Relaxed structures: Cmcm CaAg(010) on Pm-3m MgAg(110)

5 cells of CaAg(010) on 6 of MgAg(110), with [001] along [1-10]; the film is strained by −0.9% and −1.0% in the plane and +1.0% along its normal. The learned potential PET-MAD placed the film on the substrate, for up to three pairs of terminations. DFT then relaxed up to 6 Å on each side of the interface, with the rest of the substrate held and the rest of the film rigid, and the same atoms of each slab alone.

The interface (60 Ag, 30 Ca and 30 Mg atoms), relaxed in r2SCAN+rVV10:
120
Lattice="0 4.6468 0 -19.7149 0 0 0 0 40.32" pbc="T T F"
Mg -16.428 0.001 7.044
Mg -13.142 0.001 7.044
Mg -9.856 0.001 7.044
Mg -6.571 0.001 7.044
Mg -3.285 0.001 7.044
Mg 0.001 0.001 7.044
Ag -18.071 2.325 7.26
Ag -14.785 2.325 7.26
Ag -11.499 2.325 7.26
Ag -8.213 2.325 7.26
Ag -4.927 2.325 7.26
Ag -1.642 2.325 7.26
Ag -18.072 4.645 9.401
Ag -14.786 4.645 9.401
Ag -11.501 4.645 9.401
Ag -8.215 4.645 9.401
Ag -4.929 4.645 9.401
Ag -1.643 4.645 9.401
Mg -16.428 2.321 9.476
Mg -13.143 2.321 9.476
Mg -9.857 2.321 9.476
Mg -6.571 2.321 9.476
Mg -3.285 2.321 9.476
Mg 0.001 2.321 9.476
Mg -16.429 0 11.74
Mg -13.143 0 11.74
Mg -9.857 0 11.74
Mg -6.572 0 11.74
Mg -3.286 0 11.74
Mg 0 0 11.74
Ag -18.072 2.323 11.74
Ag -14.786 2.323 11.74
Ag -11.5 2.323 11.74
Ag -8.214 2.323 11.74
Ag -4.929 2.323 11.74
Ag -1.643 2.323 11.74
Mg -9.857 2.319 13.945
Mg -13.136 2.319 13.961
Mg -6.58 2.319 13.961
Mg -16.445 2.319 14.052
Mg -3.27 2.319 14.053
Mg -0.001 2.318 14.132
Ag -18.082 4.642 14.121
Ag -14.772 4.642 14.144
Ag -4.944 4.642 14.143
Ag -1.633 4.642 14.119
Ag -11.494 4.642 14.186
Ag -8.221 4.642 14.186
Ag -11.469 2.316 16.111
Ag -8.246 2.316 16.111
Ag -14.686 2.315 16.182
Ag -5.031 2.315 16.181
Ag -17.997 2.315 16.404
Ag -1.72 2.315 16.406
Mg -16.43 4.638 16.491
Mg -3.286 4.638 16.491
Mg -0.001 4.638 16.503
Mg -13.163 4.638 16.645
Mg -6.553 4.638 16.646
Mg -9.858 4.639 16.713
Ca -15.747 2.312 18.948
Ca -3.972 2.312 18.947
Ca -11.818 2.312 19
Ca -7.902 2.312 19
Ca 0 2.312 18.977
Ag -17.762 4.635 19.319
Ag -1.955 4.635 19.312
Ag -13.798 4.635 19.638
Ag -5.922 4.635 19.639
Ag -9.86 4.635 19.723
Ag -17.741 2.31 21.301
Ag -1.978 2.31 21.299
Ag -13.822 2.311 21.387
Ag -9.86 2.311 21.426
Ag -5.896 2.311 21.387
Ca -0.002 4.634 22.04
Ca -15.831 4.634 22.086
Ca -3.887 4.634 22.085
Ca -11.858 4.634 22.157
Ca -7.861 4.634 22.157
Ca -17.745 2.311 24.575
Ca -13.803 2.311 24.575
Ca -9.86 2.311 24.575
Ca -5.917 2.311 24.575
Ca -1.974 2.311 24.575
Ag -15.774 4.634 25.361
Ag -11.831 4.634 25.361
Ag -7.888 4.634 25.361
Ag -3.945 4.634 25.361
Ag -0.002 4.634 25.361
Ag -15.774 2.311 27.028
Ag -11.831 2.311 27.028
Ag -7.888 2.311 27.028
Ag -3.945 2.311 27.028
Ag -0.002 2.311 27.028
Ca -17.745 4.634 27.813
Ca -13.803 4.634 27.813
Ca -9.86 4.634 27.813
Ca -5.917 4.634 27.813
Ca -1.974 4.634 27.813
Ca -15.777 2.31 30.229
Ca -11.834 2.31 30.229
Ca -7.891 2.31 30.229
Ca -3.948 2.31 30.229
Ca -0.005 2.31 30.229
Ag -17.745 4.634 31.004
Ag -13.802 4.634 31.004
Ag -9.859 4.634 31.004
Ag -5.916 4.634 31.004
Ag -1.973 4.634 31.004
Ag -17.747 2.312 32.642
Ag -13.804 2.312 32.642
Ag -9.861 2.312 32.642
Ag -5.918 2.312 32.642
Ag -1.975 2.312 32.642
Ca -15.772 4.635 33.433
Ca -11.829 4.635 33.433
Ca -7.886 4.635 33.433
Ca -3.943 4.635 33.433
Ca 0 4.635 33.433

The strained slab of Cmcm CaAg(010) alone (30 Ag and 30 Ca atoms), relaxed in r2SCAN+rVV10:
60
Lattice="0 4.6468 0 -19.7149 0 0 0 0 28" pbc="T T F"
Ca -15.776 2.307 6.682
Ca -11.833 2.307 6.682
Ca -7.89 2.307 6.682
Ca -3.947 2.307 6.682
Ca -0.004 2.307 6.682
Ag -17.748 4.63 7.486
Ag -13.805 4.63 7.486
Ag -9.862 4.63 7.486
Ag -5.919 4.63 7.486
Ag -1.976 4.63 7.486
Ag -17.747 2.307 9.138
Ag -13.804 2.307 9.138
Ag -9.861 2.307 9.138
Ag -5.918 2.307 9.138
Ag -1.976 2.307 9.138
Ca -15.776 4.631 9.948
Ca -11.833 4.631 9.948
Ca -7.89 4.631 9.948
Ca -3.947 4.631 9.948
Ca -0.004 4.631 9.948
Ca -17.746 2.308 12.381
Ca -13.803 2.308 12.381
Ca -9.86 2.308 12.381
Ca -5.917 2.308 12.381
Ca -1.974 2.308 12.381
Ag -15.775 4.631 13.167
Ag -11.832 4.631 13.167
Ag -7.889 4.631 13.167
Ag -3.946 4.631 13.167
Ag -0.003 4.631 13.167
Ag -15.775 2.308 14.834
Ag -11.832 2.308 14.834
Ag -7.889 2.308 14.834
Ag -3.946 2.308 14.834
Ag -0.003 2.308 14.834
Ca -17.746 4.631 15.619
Ca -13.803 4.631 15.619
Ca -9.86 4.631 15.619
Ca -5.917 4.631 15.619
Ca -1.974 4.631 15.619
Ca -15.778 2.307 18.035
Ca -11.835 2.307 18.035
Ca -7.892 2.307 18.035
Ca -3.949 2.307 18.035
Ca -0.006 2.307 18.035
Ag -17.746 4.631 18.81
Ag -13.803 4.631 18.81
Ag -9.86 4.631 18.81
Ag -5.917 4.631 18.81
Ag -1.974 4.631 18.81
Ag -17.748 2.309 20.448
Ag -13.805 2.309 20.448
Ag -9.862 2.309 20.448
Ag -5.919 2.309 20.448
Ag -1.976 2.309 20.448
Ca -15.773 4.632 21.239
Ca -11.83 4.632 21.239
Ca -7.887 4.632 21.239
Ca -3.944 4.632 21.239
Ca -0.001 4.632 21.239
